Relaxed crystal structures

Co2GeTe5 (P63/mmc), relaxed in r2SCAN+rVV10:
{"group": "P6_3/mmc", "cell": {"a": 3.851, "c": 29.447}, "sites": [["Co", "4e", 0, 0, 0.2056], ["Ge", "2a", 0, 0, 0], ["Te", "2c", "1/3", "2/3", 0.25], ["Te", "4f", "1/3", "2/3", 0.0576], ["Te", "4f", "1/3", "2/3", 0.6612]]}

Co2GeTe5 (P2/m), relaxed in r2SCAN+rVV10:
{"group": "P2/m", "cell": {"a": 8.024, "b": 3.833, "c": 12.908, "beta": 100.82}, "sites": [["Co", "2m", 0.7511, 0, 0.1548], ["Co", "2n", 0.2498, 0.5, 0.1532], ["Te", "2m", 0.0474, 0, 0.1138], ["Te", "2m", 0.4633, 0, 0.2222], ["Te", "2n", 0.6778, 0.5, 0.0276], ["Te", "2n", 0.8255, 0.5, 0.2915], ["Ge", "2n", 0.1671, 0.5, 0.3206], ["Te", "2m", 0.2454, 0, 0.4565]]}

Co2GeTe5 (C2/m), relaxed in r2SCAN+rVV10:
{"group": "C2/m", "cell": {"a": 25.055, "b": 3.868, "c": 8.163, "beta": 98.18}, "sites": [["Co", "4i", 0.077, 0, 0.3308], ["Co", "4i", 0.579, 0, 0.8296], ["Te", "4i", 0.0597, 0, 0.0163], ["Te", "4i", 0.1044, 0, 0.6427], ["Te", "4i", 0.5132, 0, 0.3315], ["Te", "4i", 0.647, 0, 0.3533], ["Te", "4i", 0.6824, 0, 0.9447], ["Ge", "4i", 0.214, 0, 0.738]]}

Co2GeTe5 (Pnnm), relaxed in r2SCAN+rVV10:
{"group": "Pnnm", "cell": {"a": 9.094, "b": 9.372, "c": 9.085}, "sites": [["Co", "8h", 0.2521, 0.2456, 0.2453], ["Ge", "4g", 0.3333, 0.1609, 0], ["Te", "4g", 0.3507, 0.8541, 0], ["Te", "8h", 0.0012, 0.3222, 0.151], ["Te", "8h", 0.1516, -0.003, 0.3172]]}

Co2GeTe5 (Pnnm), no spin, relaxed in r2SCAN+rVV10:
{"group": "Pnnm", "cell": {"a": 9.048, "b": 9.286, "c": 9.04}, "sites": [["Co", "8h", 0.2511, 0.2464, 0.2451], ["Ge", "4g", 0.3288, 0.1644, 0], ["Te", "4g", 0.3491, 0.851, 0], ["Te", "8h", 0, 0.3199, 0.1553], ["Te", "8h", 0.1563, -0.0028, 0.3154]]}

Co2GeTe5 (P2/m), relaxed in r2SCAN+rVV10:
{"group": "P2/m", "cell": {"a": 7.986, "b": 3.76, "c": 12.213, "beta": 93.2}, "sites": [["Co", "2m", 0.1896, 0, 0.3407], ["Co", "2n", 0.304, 0.5, 0.6632], ["Ge", "2m", 0.1148, 0, 0.7125], ["Te", "2m", 0.1562, 0, 0.9476], ["Te", "2m", 0.4975, 0, 0.6186], ["Te", "2n", 0.1677, 0.5, 0.475], ["Te", "2n", 0.2019, 0.5, 0.2034], ["Te", "2n", 0.4385, 0.5, 0.8502]]}

Co2GeTe5 (Pbam), relaxed in r2SCAN+rVV10:
{"group": "Pbam", "cell": {"a": 8.024, "b": 25.453, "c": 3.833}, "sites": [["Co", "4g", 0.7041, 0.0771, 0], ["Co", "4h", 0.2036, 0.0763, 0.5], ["Te", "4g", 0.013, 0.0567, 0], ["Te", "4g", 0.3961, 0.1108, 0], ["Te", "4h", 0.6694, 0.0137, 0.5], ["Te", "4h", 0.7377, 0.145, 0.5], ["Ge", "4h", 0.0703, 0.1596, 0.5], ["Te", "4g", 0.1034, 0.2274, 0]]}

Co2GeTe5 (P2/m), relaxed in r2SCAN+rVV10:
{"group": "P2/m", "cell": {"a": 8.078, "b": 3.87, "c": 25.265, "beta": 101.62}, "sites": [["Co", "1a", 0, 0, 0], ["Co", "1e", 0.5, 0.5, 0], ["Co", "1c", 0, 0, 0.5], ["Co", "1h", 0.5, 0.5, 0.5], ["Co", "2m", 0.5144, 0, 0.162], ["Co", "2n", 0.0127, 0.5, 0.1617], ["Te", "2m", 0.289, 0, 0.9769], ["Te", "2n", 0.0787, 0.5, 0.069], ["Te", "2m", 0.8093, 0, 0.1406], ["Te", "2m", 0.2265, 0, 0.1957], ["Te", "2n", 0.4387, 0.5, 0.0975], ["Te", "2n", 0.5907, 0.5, 0.2311], ["Ge", "2n", 0.9321, 0.5, 0.2471], ["Te", "2m", 1.0089, 0, 0.3172], ["Te", "2m", 0.2964, 0, 0.4735], ["Te", "2n", 0.0741, 0.5, 0.5662], ["Ge", "2n", 0.4101, 0.5, 0.5822], ["Te", "2m", 0.4898, 0, 0.6522]]}

Co2GeTe5 (P21/c), relaxed in r2SCAN+rVV10:
{"group": "P2_1/c", "cell": {"a": 8.404, "b": 6.215, "c": 14.218, "beta": 106.6}, "sites": [["Co", "4e", 0.6679, -0.0142, 0.3316], ["Co", "4e", 0.1693, 0.0025, 0.3353], ["Ge", "4e", 0.1315, 0.3534, 0.2517], ["Te", "4e", 0.7957, 0.3554, 0.5896], ["Te", "4e", 0.4619, 0.3711, 0.9117], ["Te", "4e", 0.4729, 0.1089, 0.1713], ["Te", "4e", 0.1327, 0.137, 0.5037], ["Te", "4e", 0.8098, 0.148, 0.8251]]}

Co2GeTe5 (Pnma), relaxed in r2SCAN+rVV10:
{"group": "Pnma", "cell": {"a": 11.877, "b": 3.829, "c": 17.327}, "sites": [["Co", "4c", 0.0644, 0.25, 0.0849], ["Co", "4c", 0.2646, 0.25, 0.8765], ["Ge", "4c", 0.0124, 0.25, 0.2133], ["Te", "4c", 0.0729, 0.25, 0.9387], ["Te", "4c", 0.1649, 0.25, 0.4636], ["Te", "4c", 0.2866, 0.25, 0.2842], ["Te", "4c", 0.2968, 0.25, 0.6021], ["Te", "4c", 0.4671, 0.25, 0.8207]]}
